Relaxed point defects in Ba4HfTi3O12 (I4mm)

Each is one defect in a periodic cell, named by the atoms that it adds and removes. Nearby atoms may have rearranged, and its site needn't be the most stable one. Unless it was free, the lattice is the bulk crystal's, which may come from another functional.

O in place of one Hf atom (Ba16Hf3O49Ti12, charge -1, atomic moments summing to 0.9 μB), loosely relaxed in r2SCAN:
80
Lattice="-8.0614 8.0614 0 8.0614 8.0614 0 0 8.0614 -8.185" pbc="T T T"
Ba -1.996 18.169 -8.182
Ba 2.047 18.165 -8.174
Ba -1.936 10.009 -8.147
O -4.024 12.095 -8.076
O 4.008 12.063 -8.081
Ba -6.112 14.179 -8.142
Ba 6.162 14.213 -8.094
O -0.034 16.083 -8.112
O 4.016 16.124 -8.134
O -0.001 20.131 -8.132
O -0.021 12.002 -7.978
O -4.123 16.102 -7.975
Ti 4.067 16.217 -6.242
Ti 0.094 20.187 -6.236
O 1.729 8.193 -6.083
O 0.387 8.45 -6.086
O 0.128 9.799 -6.088
O -2.038 12.029 -6.057
Ti -3.985 12.139 -6.111
O 5.974 12.051 -6.1
Ti 0.066 12.242 -6.13
Ti 4.114 12.172 -6.11
O -0.025 14.048 -6.074
O 3.989 14.031 -6.098
O -4.095 14.088 -6.056
O -2.073 16.095 -6.072
O 2.045 16.086 -6.058
O 5.831 16.112 -6.071
Ti -3.876 16.186 -6.133
Hf 0.057 16.177 -6.083
O 3.992 18.137 -6.101
O -0.034 18.165 -6.061
O 2.012 20.115 -6.1
O -0.009 21.952 -6.07
O 3.984 9.994 -6.045
O 1.933 12.054 -6.048
Ba -1.91 6.148 -4.176
Ba 1.936 6.091 -4.103
Ba -1.964 9.989 -4.103
Ba -6.013 10.101 -4.084
Ba 6.069 10.122 -4.057
O -4.044 12.079 -4.083
O 4.03 12.09 -4.076
Ba 2.065 14.131 -4.051
O -0.006 4.026 -3.973
O 3.94 8.038 -4.046
O -4.032 8.058 -3.972
Ba 2.035 10.095 -4.011
O -0.023 11.999 -4.047
Ba -2.018 14.098 -4.03
O -0.048 16.075 -4.034
O -0.038 8.024 -3.748
Ti 0.01 4.088 -2.129
Ti -3.972 8.059 -2.132
Ti 4.088 8.056 -2.093
O 5.95 8.059 -2.083
Ti 0.007 12.146 -2.09
O -0.005 14.008 -2.081
O -0.002 18.125 -2.053
O -1.961 4.004 -1.969
O 1.963 4.012 -1.979
O -4.062 6.097 -1.959
O 4.013 6.09 -1.995
Ti 0.085 8.142 -1.972
O -4.05 10.019 -1.97
O 4.012 10.024 -1.998
Hf -4.016 12.094 -2.011
O -1.966 12.071 -2
O 1.966 12.073 -1.999
Hf 4.054 12.108 -2.003
O 2.002 16.126 -2.048
Ti 0.101 16.222 -2.033
O -0.011 5.956 -1.918
O -2.105 8.053 -1.918
O 1.996 8.054 -1.944
O -0.01 10.056 -1.937
O -0.042 16.076 -0.252
Ba -2.011 6.042 -0.008
Ba 2.057 6.059 -0.001
Ba -6.033 10.086 -0.001

O in place of one Hf atom (Ba16Hf3O49Ti12, charge -3, atomic moments summing to 0.9 μB), loosely relaxed in r2SCAN:
80
Lattice="-8.0614 8.0614 0 8.0614 8.0614 0 0 8.0614 -8.185" pbc="T T T"
Ba 1.964 10.089 -8.182
Ba -2.004 14.102 -8.183
Ba 2.033 14.126 -8.169
Ba -1.989 18.164 -8.179
Ba 2.026 18.151 -8.166
Ba -1.893 9.995 -8.077
O -4.061 12.094 -8.088
O -0.018 12.113 -8.118
O 4.004 12.059 -8.079
Ba -6.138 14.173 -8.124
Ba 6.154 14.21 -8.072
O -0.041 16.096 -8.125
O 4.007 16.126 -8.111
O -0.013 20.122 -8.109
O -4.101 16.103 -8.035
O 1.082 8.406 -6.37
Ti 0.078 12.1 -6.221
Ti -3.918 16.188 -6.199
Ti 4.059 16.226 -6.229
Ti 0.082 20.161 -6.214
O 3.923 9.978 -6.068
O -4.068 10.073 -6.091
O 5.943 12.018 -6.087
O -2.111 12.142 -6.096
O 1.983 12.111 -6.093
Ti -3.975 12.169 -6.116
Ti 4.076 12.184 -6.106
O 3.999 14.041 -6.088
O -4.05 14.074 -6.068
O -2.076 16.112 -6.072
Hf 0.031 16.119 -6.084
O 2.039 16.087 -6.051
O 5.826 16.093 -6.059
O -0.05 18.149 -6.051
O 1.989 20.109 -6.086
O -0.054 21.925 -6.05
O -0.132 10.344 -6.026
O -0.065 14.075 -6.049
O -5.912 15.81 -5.867
Ba -1.906 6.149 -4.178
Ba -1.924 10.003 -4.162
Ba 1.923 10.037 -4.126
Ba -6.038 10.088 -4.082
Ba 6.058 10.102 -4.057
O -4.045 12.075 -4.07
O 3.997 12.069 -4.081
Ba -2.005 14.104 -4.054
Ba 2.023 14.115 -4.068
O -0.025 4.008 -3.96
Ba 1.933 6.009 -4.02
O 4.004 8.043 -3.989
O -4.047 8.058 -3.971
O -0.012 12.107 -3.96
O -0.052 16.097 -4.018
O -0.032 8.032 -3.777
Ti -0.016 4.087 -2.089
Ti -3.976 8.055 -2.128
Ti 4.09 8.062 -2.11
Ti 0 12.16 -2.099
O -1.985 4.006 -1.975
O 1.958 4.009 -1.982
O -0.027 5.98 -1.958
O -4.077 6.089 -1.968
O 4.007 6.08 -1.971
Ti 0.079 8.142 -2.003
O 5.96 8.056 -2.047
O -4.066 10.013 -1.96
O 3.995 10.021 -1.989
O -0.021 10.064 -1.951
O 8.041 10.069 -2.033
Hf -4.015 12.085 -2.003
O -1.977 12.078 -1.978
O 1.955 12.073 -1.981
Hf 4.028 12.086 -2.008
O -0.014 14.047 -2.024
O 1.989 16.123 -2.041
Ti 0.08 16.204 -2.017
O -2.106 8.05 -1.938
O 1.988 8.055 -1.944
O -0.078 16.083 -0.235

O in place of one Ti atom (Ba16Hf4O49Ti11, charge -2), loosely relaxed in r2SCAN:
80
Lattice="-8.0614 8.0614 0 8.0614 8.0614 0 0 8.0614 -8.185" pbc="T T T"
Ba -6.04 14.117 -8.151
Ba 6.059 14.12 -8.164
O -0.012 16.033 -8.158
Ba -2.012 18.122 -8.154
Ba 2.029 18.132 -8.166
Ba -1.926 10.151 -8.092
Ba 1.91 10.164 -8.08
O -4.057 12.079 -8.108
O 3.925 12.109 -8.055
Ba -1.953 14.024 -8.132
O -4.038 16.123 -8.051
O 4.017 16.118 -8.065
O -0.03 20.1 -8.042
O 0.664 12.637 -6.386
Ti -4.049 16.075 -6.207
Ti 4.04 16.117 -6.22
Hf -0.005 8.063 -6.099
O 0.009 9.972 -6.102
O -4.054 10.062 -6.076
O 3.971 10.118 -6.081
Ti -3.981 12.066 -6.112
O -2.231 12.139 -6.102
Ti 4.158 12.108 -6.1
O 5.967 12.081 -6.105
O -4.087 14.134 -6.082
O 4.037 14.126 -6.08
O -2.049 16.045 -6.073
O -5.991 16.086 -6.072
O 2.075 16.132 -6.067
O 5.97 16.102 -6.065
Hf 0.025 16.157 -6.095
O -0.028 18.122 -6.097
O 1.956 20.131 -6.092
Ti 0.099 20.166 -6.114
O -0.034 22.067 -6.096
O 0.199 14.002 -5.979
O 1.957 12.27 -5.832
Ba -1.914 10.177 -4.151
O -0.038 20.099 -4.155
Ba 2.029 6.046 -4.073
Ba -2.011 6.054 -4.065
Ba -6.022 10.078 -4.052
Ba 6.046 10.067 -4.07
Ba 1.921 10.154 -4.109
O -4.053 12.082 -4.063
O 3.973 12.099 -4.107
Ba -1.948 14.009 -4.096
O -0.025 8.038 -3.983
O 4.021 8.056 -3.986
Ba 2.036 14.141 -3.963
O -0.012 16.042 -4.02
O -4.035 8.07 -3.939
O -0.049 12.062 -3.74
O 1.956 4.02 -2.075
Ti -0.014 4.111 -2.085
O -0.03 6.025 -2.08
Ti -3.929 8.079 -2.091
Ti 4.12 8.065 -2.14
O 6.034 12.076 -2.135
O -0.031 18.027 -2.098
O 3.996 6.092 -1.975
O -2.067 8.046 -1.965
O 1.958 8.038 -1.989
O 5.982 8.041 -2.003
O -6.104 8.06 -1.962
Ti 0.075 8.109 -2.022
O 3.995 10.01 -1.986
Hf -4.046 12.079 -2.006
Hf 4.021 12.077 -2.012
Ti -0.01 12.168 -1.981
Ti 0.077 16.179 -1.995
O -4.052 6.094 -1.949
O -4.07 10.017 -1.934
O -0.029 9.972 -1.926
O -2.021 12.071 -1.886
O 1.958 12.075 -1.924
O -0.029 14.08 -1.926
O -0.105 3.947 -0.331
Ba 2.017 6.063 -0.014
O -0.033 16.097 -0.014

O in place of one Ti atom (Ba16Hf4O49Ti11, charge -4), loosely relaxed in r2SCAN:
80
Lattice="-8.0614 8.0614 0 8.0614 8.0614 0 0 8.0614 -8.185" pbc="T T T"
Ba 1.92 14.174 -8.174
Ba -2.027 18.169 -8.153
O -3.919 20.152 -8.167
Ba -1.929 10.196 -8.056
O -4.101 12.09 -8.095
Ba -1.932 14.018 -8.055
Ba -6.077 14.104 -8.146
Ba 6.029 14.096 -8.15
O -4.069 16.118 -8.073
O 3.994 16.114 -8.072
Ba 1.985 18.17 -8.143
O -0.041 20.137 -8.079
O 2.146 12.095 -6.769
Ti -4.062 16.19 -6.219
Ti 4.006 16.197 -6.218
Hf -0.03 8.056 -6.095
O -0.004 9.967 -6.095
O 3.957 10.021 -6.084
O -2.276 12.072 -6.104
O 5.997 12.07 -6.101
Ti -4.048 12.182 -6.101
Ti 4.005 12.167 -6.102
O 8.007 14.02 -6.095
O -4.089 14.098 -6.076
O 3.976 14.065 -6.084
O -0.02 14.2 -6.095
O -6.019 16.046 -6.071
O -2.124 16.143 -6.069
Hf -0.031 16.113 -6.095
O 5.939 16.074 -6.069
O 2.043 16.155 -6.072
O 3.98 18.065 -6.078
O -0.051 18.2 -6.096
Ti -0.022 20.147 -6.106
O 1.936 20.133 -6.09
O 2.207 12.087 -5.365
Ba -1.934 10.2 -4.166
Ba -1.932 14.008 -4.164
Ba 1.991 6.032 -4.065
Ba -6.067 10.11 -4.073
Ba 6.032 10.112 -4.072
O -4.087 12.087 -4.085
O 8.016 12.075 -4.108
Ba 6.033 14.089 -4.069
O -4.061 8.046 -3.965
O -0.056 8.032 -3.987
O 3.998 8.058 -3.964
Ba 1.926 10.013 -4.022
O 4.168 12.092 -4.013
Ba 1.93 14.182 -4.03
O -0.056 16.13 -3.988
O -0.039 12.07 -3.778
O 1.954 4.021 -2.062
Ti -3.948 8.062 -2.114
Ti 4.114 8.058 -2.115
O -2.007 4.023 -1.995
Ti -0.025 4.109 -2.001
O -0.05 6.046 -2.046
O -4.085 6.104 -1.952
O 3.97 6.106 -1.984
O -2.091 8.046 -1.987
O 5.972 8.047 -1.992
Ti 0.029 8.116 -2.001
O 1.918 8.055 -1.988
O -4.085 10.006 -1.986
O -0.056 10.003 -1.963
O 3.982 10.009 -1.956
Hf -4.05 12.09 -1.995
O -2.01 12.082 -1.995
O 1.954 12.08 -1.952
Hf 4.016 12.09 -2.012
Ti -0.023 12.168 -2.024
O -0.052 14.104 -1.958
O 1.919 16.112 -1.989
Ti 0.029 16.18 -2.007
O -0.056 18.062 -2.044
O -0.023 4.011 -0.237
Ba 1.913 1.974 0.001
O 8.003 8.032 -0.014
O -0.058 8.069 -0.013

O in place of one Ti atom (Ba16Hf4O49Ti11, charge -1, atomic moments summing to 0.9 μB), loosely relaxed in r2SCAN:
80
Lattice="-8.0614 8.0614 0 8.0614 8.0614 0 0 8.0614 -8.185" pbc="T T T"
Ba -1.981 14.041 -8.159
Ba -6.031 14.111 -8.16
Ba 6.063 14.122 -8.171
Ba -2.012 18.108 -8.169
Ba 2.04 18.131 -8.174
Ba 1.949 10.123 -8.11
Ba -1.902 10.159 -8.092
O -4.051 12.076 -8.113
O -0.013 16.027 -8.146
O -4.037 16.127 -8.052
O 4.022 16.118 -8.064
O 3.934 12.118 -8.048
O -0.022 20.105 -8.04
Ti -4.041 16.025 -6.204
Ti 4.048 16.073 -6.219
Hf 0.006 8.07 -6.099
O 0.014 9.989 -6.096
O -4.064 10.06 -6.077
O 3.951 10.179 -6.077
Ti -3.985 12.005 -6.115
O -2.232 12.142 -6.098
Ti 4.224 12.072 -6.105
O 6.001 12.073 -6.091
O 1.709 12.323 -6.097
O 0.389 12.538 -6.089
O 0.099 13.912 -6.101
O 4 14.11 -6.073
O -4.074 14.155 -6.079
O -5.986 16.096 -6.066
O -2.048 16.063 -6.069
O 2.056 16.09 -6.065
O 5.971 16.085 -6.067
Hf 0.016 16.209 -6.091
O -0.014 18.14 -6.092
O 1.965 20.147 -6.089
Ti 0.122 20.189 -6.1
O -0.025 22.073 -6.092
Ba 2.034 6.045 -4.06
Ba -1.999 6.055 -4.055
Ba 1.944 10.127 -4.102
Ba -1.9 10.162 -4.143
O -4.041 12.079 -4.066
O 3.936 12.116 -4.123
Ba -1.977 14.035 -4.07
O -0.021 20.108 -4.137
O -0.021 8.04 -3.983
O 4.028 8.07 -3.986
Ba -6.021 10.075 -4.041
Ba 6.065 10.06 -4.049
Ba 2.048 14.154 -3.968
O -0.012 16.021 -4.023
O -4.033 8.068 -3.947
O -0.014 12.079 -3.743
Ti 0.007 4.12 -2.053
O -0.024 6.033 -2.087
Ti -3.929 8.076 -2.098
Ti 4.125 8.069 -2.134
O -6.086 12.078 -2.081
O 6.058 12.073 -2.104
O -0.026 18.04 -2.075
O -4.05 6.094 -1.963
O 4.011 6.095 -1.985
O -2.064 8.046 -1.976
O 5.989 8.047 -2
O -6.103 8.053 -1.977
Ti 0.077 8.115 -2.036
O 1.962 8.051 -1.996
O 4.007 10.015 -1.992
Hf -4.035 12.08 -2.009
Hf 4.025 12.081 -2.011
Ti 0.006 12.175 -1.965
Ti 0.081 16.176 -1.986
O -4.06 10.017 -1.944
O -0.027 9.981 -1.927
O -2.002 12.071 -1.898
O 1.971 12.072 -1.923
O -0.025 14.088 -1.921
O -0.006 4.019 -0.269
Ba 2.029 6.079 -0.057
O -0.023 16.098 -0.01

O in place of one Ti atom (Ba16Hf4O49Ti11, charge -3, atomic moments summing to 0.9 μB), loosely relaxed in r2SCAN:
80
Lattice="-8.0614 8.0614 0 8.0614 8.0614 0 0 8.0614 -8.185" pbc="T T T"
Ba -6.058 14.108 -8.155
Ba 6.045 14.114 -8.16
Ba -2.009 18.153 -8.162
Ba 1.997 18.165 -8.154
Ba -1.916 10.187 -8.066
O -4.075 12.09 -8.102
O 4.034 12.068 -8.091
Ba -1.922 14.025 -8.064
O -4.059 16.119 -8.069
O 4.006 16.119 -8.066
O -0.043 20.138 -8.063
O 1.875 12.103 -6.768
Ti -4.05 16.195 -6.216
Ti 4.021 16.215 -6.209
Hf -0.017 8.053 -6.095
O -0.017 9.968 -6.094
O 3.933 10.052 -6.079
O -2.253 12.075 -6.095
O 5.946 12.08 -6.092
Ti -4.012 12.19 -6.107
Ti 4.139 12.156 -6.099
O 3.946 14.025 -6.079
O 7.996 14.009 -6.092
O -4.076 14.102 -6.075
O -0.029 14.199 -6.094
O -6.01 16.041 -6.067
Hf -0.016 16.116 -6.096
O 5.943 16.055 -6.067
O -2.121 16.162 -6.069
O 2.054 16.165 -6.068
O 3.995 18.08 -6.078
O -0.066 18.214 -6.094
Ti 0.077 20.148 -6.092
O 1.947 20.132 -6.088
O 1.953 12.071 -5.457
Ba -1.917 10.183 -4.162
Ba -1.92 14.025 -4.161
Ba -2.014 6.044 -4.055
Ba 2.008 6.043 -4.056
Ba -6.057 10.098 -4.061
Ba 6.051 10.093 -4.059
O -4.069 12.087 -4.071
O 4.051 12.07 -4.072
O -0.041 20.137 -4.126
O -0.053 8.028 -3.983
O -4.051 8.051 -3.971
O 4.013 8.053 -3.961
Ba 1.94 10 -4.013
Ba 1.946 14.18 -4.031
O -0.05 16.131 -3.985
O -0.047 12.073 -3.756
O 1.96 4.019 -2.067
O -0.047 6.048 -2.054
Ti -3.944 8.062 -2.119
Ti 4.122 8.056 -2.112
O 6.05 12.085 -2.06
Ti -0.012 4.113 -2.008
O -4.073 6.099 -1.972
O 3.984 6.098 -1.964
O -2.085 8.048 -1.986
O 5.981 8.047 -1.99
Ti 0.038 8.122 -2.007
O 1.929 8.057 -1.991
O -4.077 10.009 -1.977
O -0.054 10.006 -1.963
O 3.995 10.009 -1.962
Hf -4.05 12.088 -2.001
Hf 4.015 12.089 -2.007
Ti -0.009 12.173 -1.993
O -0.049 14.106 -1.954
O 1.932 16.11 -1.994
Ti 0.041 16.181 -2.013
O -0.051 18.065 -2.045
O -2.014 12.083 -1.94
O 1.96 12.078 -1.939
O -0.051 4.012 -0.25
Ba 1.929 1.956 -0.01
Ba 1.946 6.133 -0.003
O 8.011 8.026 -0.012
O -0.051 8.075 -0.012

Ba in place of one O atom (Ba17Hf4O47Ti12, charge +4), loosely relaxed in r2SCAN:
80
Lattice="-8.0614 8.0614 0 8.0614 8.0614 0 0 8.0614 -8.185" pbc="T T T"
Ba 2.149 14.219 -8.163
Ba -2.287 14.465 -8.17
Ba 5.772 17.778 -8.17
Ba -5.909 18.026 -8.161
O -0.031 20.152 -8.15
O -3.869 12.091 -8.087
Ba -0.394 12.091 -8.137
O 3.978 12.092 -8.088
Ba -6.006 14.148 -8.138
Ba 6.04 14.093 -8.145
Ba 2.054 18.099 -8.139
Ba -2.021 18.154 -8.147
O 3.968 16.052 -8.045
O -4.092 16.191 -8.044
O -0.008 18.175 -6.16
Ti 0.145 20.153 -6.25
O 1.982 20.153 -6.198
O -0.008 22.131 -6.161
Hf -0.011 8.078 -6.1
O 2.045 8.091 -6.055
O -4.035 10.081 -6.092
O 3.997 10.076 -6.051
O -0.043 10.219 -6.132
Ti -3.883 12.093 -6.117
O -1.966 12.092 -6.053
O 1.887 12.091 -6.09
Ti 4.132 12.093 -6.094
O 5.963 12.092 -6.118
O -0.043 13.963 -6.131
O -4.034 14.1 -6.092
O 3.996 14.106 -6.051
O -2.092 16.133 -6.068
Hf -0.012 16.105 -6.101
O 2.044 16.092 -6.055
Ti 4.004 16.059 -6.126
O 5.969 16.111 -6.069
Ti -4.057 16.189 -6.126
Ti 0.13 12.092 -5.556
O 0.025 20.153 -4.283
Ba -2.022 6.073 -4.09
O -4.042 12.092 -4.108
O 4.011 12.092 -4.08
Ba -5.984 14.144 -4.141
Ba -2.022 18.111 -4.09
Ba 2.078 18.102 -4.142
O -4.053 8.064 -4.015
O -0.027 8.065 -3.994
O 4.009 8.057 -4.015
Ba 2.08 10.037 -3.988
Ba -2.038 10.053 -4.027
Ba -2.038 14.132 -4.027
Ba 2.08 14.147 -3.989
O -0.027 16.118 -3.992
O 0.067 12.09 -3.821
Ti 0.083 4.031 -2.543
Ti 4.082 8.026 -2.156
Ti -3.978 8.096 -2.156
O -0.024 2.149 -1.988
O -1.907 4.027 -2.04
O 1.91 4.027 -1.986
O -0.024 5.902 -1.989
O -4.068 6.118 -1.986
O 3.986 6.095 -2.012
O 1.95 8.032 -2.013
O 5.958 8.033 -2.017
O -2.103 8.087 -2.018
Ti 0.083 8.112 -2.007
O -4.075 10.026 -2.012
O 3.993 10.003 -1.986
Hf -4.025 12.091 -2.018
O -1.964 12.091 -1.98
Hf 4.076 12.091 -2.001
Ti 0.083 16.085 -2.006
O 1.949 16.15 -2.012
O 0.003 10.046 -1.948
O 1.972 12.092 -1.901
O 0.003 14.132 -1.947
Ti 0.035 12.102 -1.843
O -0.026 0.067 -0.012
O -0.026 7.993 -0.011

Ba in place of one O atom (Ba17Hf4O47Ti12, charge +5, atomic moments summing to 0.9 μB), loosely relaxed in r2SCAN:
80
Lattice="-8.0614 8.0614 0 8.0614 8.0614 0 0 8.0614 -8.185" pbc="T T T"
O -0.026 20.153 -8.155
O -3.883 12.091 -8.094
Ba -0.328 12.096 -8.123
O 3.962 12.092 -8.092
Ba -6.004 14.144 -8.127
Ba 6.039 14.096 -8.135
Ba 2.162 14.236 -8.138
Ba -2.265 14.422 -8.145
Ba 5.785 17.813 -8.147
Ba -5.892 18.007 -8.137
Ba 2.055 18.105 -8.129
Ba -2.02 18.154 -8.137
O 3.976 16.066 -8.044
O -4.08 16.176 -8.044
Ti 0.146 20.154 -6.259
O -0.013 18.177 -6.158
O 1.982 20.154 -6.191
O -0.013 22.13 -6.158
Hf -0.01 8.076 -6.099
O 2.047 8.086 -6.058
O -4.04 10.086 -6.088
O 3.998 10.072 -6.054
O -0.043 10.22 -6.119
Ti -3.891 12.093 -6.119
O -1.968 12.091 -6.062
O 1.876 12.092 -6.08
Ti 4.129 12.094 -6.098
O 5.957 12.093 -6.127
O -0.042 13.965 -6.114
O -4.038 14.095 -6.089
O 3.997 14.111 -6.055
O -2.091 16.131 -6.068
Hf -0.01 16.109 -6.1
O 2.046 16.097 -6.056
Ti 4.007 16.067 -6.13
O 5.97 16.114 -6.068
Ti -4.053 16.18 -6.13
Ti 0.119 12.093 -5.544
O 0.009 20.152 -4.294
Ba -5.979 14.147 -4.159
Ba 2.083 18.098 -4.158
O -4.044 12.091 -4.101
O 4.017 12.092 -4.08
Ba 6.028 14.144 -4.123
Ba -2.034 18.101 -4.123
O -4.052 8.066 -4.007
O -0.026 8.062 -3.989
O 4.008 8.055 -4.008
Ba 2.082 10.036 -4.01
Ba -2.043 10.053 -4.046
Ba -2.045 14.133 -4.047
Ba 2.083 14.15 -4.01
O -0.026 16.12 -3.986
O 0.054 12.09 -3.812
Ti 0.065 4.024 -2.568
Ti 4.083 8.029 -2.155
Ti -3.975 8.092 -2.155
O -0.03 2.156 -1.984
O -1.88 4.025 -2.039
O 1.88 4.026 -1.99
O -0.03 5.884 -1.986
O -4.054 6.115 -1.987
O 3.979 6.094 -2.005
O 1.948 8.029 -2.009
O 5.968 8.041 -2.012
O -6.114 8.091 -2.008
O -2.092 8.079 -2.013
Ti 0.073 8.142 -2.009
O -4.08 10.026 -2.005
O 4.005 10.007 -1.988
Hf -4.015 12.091 -2.018
O -1.964 12.092 -1.973
Hf 4.051 12.092 -2.004
Ti 0.075 16.062 -2.009
O 0.002 10.048 -1.95
O 1.972 12.092 -1.909
O 0.001 14.129 -1.948
Ti 0.03 12.11 -1.842
O -0.028 0.071 -0.016
O -0.028 7.989 -0.014

Ba in place of one Hf atom (Ba17Hf3O48Ti12, charge -2), loosely relaxed in r2SCAN:
80
Lattice="-8.0614 8.0614 0 8.0614 8.0614 0 0 8.0614 -8.185" pbc="T T T"
Ba -1.996 10.092 -8.183
Ba -1.988 14.107 -8.181
Ba 2.042 14.116 -8.175
Ba -1.987 18.143 -8.182
Ba 2.041 18.134 -8.176
Ba -1.997 22.157 -8.178
O -4.051 12.092 -8.107
O 0.01 12.09 -8.101
O 4.011 12.086 -8.107
O -4.062 16.124 -8.1
O -0.023 16.121 -8.146
O 4.034 16.122 -8.098
O 0.01 20.148 -8.101
Ba 0.056 8.066 -6.188
Ti 0.113 12.152 -6.233
Ti -3.958 16.15 -6.238
Ti 3.987 16.146 -6.238
Ti 0.113 20.093 -6.232
O -4.079 10.099 -6.11
O 4.043 10.089 -6.119
O 5.961 12.031 -6.114
Ti -3.939 12.12 -6.126
O -2.096 12.143 -6.117
O 1.995 12.099 -6.107
Ti 4.119 12.1 -6.125
O -4.01 14.072 -6.12
O -0.034 14.081 -6.057
O 3.981 14.063 -6.11
O -2.041 16.114 -6.063
Hf 0.004 16.12 -6.106
O 2.032 16.113 -6.063
O -0.035 18.159 -6.057
O 1.994 20.138 -6.105
O -0.136 10.412 -5.919
O 7.923 13.774 -5.932
O -5.698 16.094 -5.855
O 5.728 16.103 -5.9
Ba -2.007 6.045 -4.055
Ba -6.014 10.084 -4.088
Ba -2.01 10.076 -4.056
Ba 2.038 10.083 -4.073
Ba 6.065 10.087 -4.08
O -4.042 12.096 -4.084
O 4.016 12.081 -4.084
Ba -6.025 14.097 -4.069
Ba -1.997 14.1 -4.082
Ba 2.048 14.102 -4.088
O -0.019 16.12 -4.045
O 0.013 3.983 -3.944
O -4.105 8.061 -3.925
O 4.089 8.064 -3.948
O 0.014 12.142 -3.942
O -0.089 8.052 -3.73
Ti 0.022 4.025 -2.113
Ti -3.963 8.061 -2.095
Ti 4.135 8.061 -2.124
O 5.981 8.061 -2.061
Ti 0.023 12.108 -2.114
Ti 0.109 16.127 -2.099
O 0.014 2.035 -2.034
O -1.972 4.018 -1.974
O 1.976 4.023 -1.971
O -4.067 6.084 -1.961
O 4.01 6.089 -1.973
O -6.073 8.061 -1.997
Ti 0.114 8.069 -1.963
O 1.997 8.061 -1.959
O -4.066 10.036 -1.961
O 4.01 10.031 -1.972
Hf -4.018 12.095 -2.018
O -1.971 12.1 -1.974
O 1.975 12.094 -1.972
Hf 4.042 12.087 -2.018
O 0.015 14.084 -2.031
O 0.006 6.01 -1.943
O -2.104 8.06 -1.932
O 0.005 10.102 -1.947
O -0.161 16.12 -0.326
Ba -6.011 6.035 -0.003
Ba -6.013 10.094 -0.011

Hf in place of one O atom (Ba16Hf5O47Ti12, charge +4), loosely relaxed in r2SCAN:
80
Lattice="-8.0614 8.0614 0 8.0614 8.0614 0 0 8.0614 -8.185" pbc="T T T"
Ba 2.023 10.095 -8.178
Ba -6.023 14.098 -8.161
O -7.963 16.11 -8.151
O -4.067 16.129 -8.152
O -0.036 20.142 -8.174
Ba -2.009 10.09 -8.096
O -0.06 12.088 -8.085
O 4.047 12.175 -8.116
O 4.04 16.079 -8.106
O -4.076 12.201 -8.032
Ti -3.89 16.351 -6.365
Ti 0.001 20.088 -6.369
Hf -0.101 8.07 -6.16
O 4.041 10.197 -6.202
Ti 0.053 12.147 -6.206
Ti 4.162 12.105 -6.164
O -0.067 18.178 -6.157
O 1.933 20.031 -6.166
O -0.018 10.141 -6.063
Ti -4.011 11.861 -6.114
O 6.038 12.13 -6.148
O -2.155 12.168 -6.086
O 1.935 12.17 -6.14
O -8.007 14.038 -6.104
O -0.049 14.079 -6.14
O 4.042 14.144 -6.102
Ti 4.001 16 -6.125
O -2.059 16.109 -6.106
Hf 0.013 16.121 -6.12
O 2.078 16.125 -6.096
O 4.043 18.112 -6.134
O -2.053 8.055 -6.026
O -4.6 14.646 -5.661
Hf 2.507 7.676 -4.227
O 0.401 7.973 -4.136
O -4.029 8.056 -4.059
Ba -1.992 10.111 -4.074
Ba 6.09 10.108 -4.065
Ba 1.974 10.487 -4.115
O -4.101 12.025 -4.121
O 4.065 12.134 -4.094
Ba -2.074 14.128 -4.091
Ba 2.02 14.127 -4.071
Ba 2.014 17.994 -4.052
Ba -1.98 5.98 -4.047
O -0.04 12.19 -4.032
Ba -6.39 13.287 -4.011
O -0.015 16.129 -4.016
O 4.17 8.464 -3.885
O 7.896 11.894 -3.841
O 3.938 6.143 -2.166
Ti -3.937 8.064 -2.163
O 2.059 8.093 -2.161
O -1.974 8.088 -2.121
O 0.013 10.168 -2.102
Ti -0.021 12.071 -2.15
O -4.001 6.141 -2.002
O 0.002 6.128 -2.005
Ti 0.071 7.966 -2.003
O -4.018 10.02 -2.013
Hf -4.028 12.106 -2.022
O -1.987 12.137 -2.026
Hf 4.032 12.125 -1.976
O 1.952 12.173 -2.003
O -0.019 14.16 -1.993
Ti 0.111 16.021 -2.027
O 1.996 16.122 -2.044
O -0.061 1.965 -1.89
Ti -0.088 3.793 -1.931
O 1.923 3.918 -1.894
O -1.99 4.041 -1.885
O 6.033 8.053 -1.912
Ti 4.206 8.137 -1.834
O 4.036 10.078 -1.826
O 0.04 8.091 -0.076
Ba -1.96 10.085 -0.119
Ba -1.991 6.037 -0.005
Ba 2.017 6.028 -0.022
Ba 2.008 10.061 -0.032
Ba -1.975 14.089 -0.01
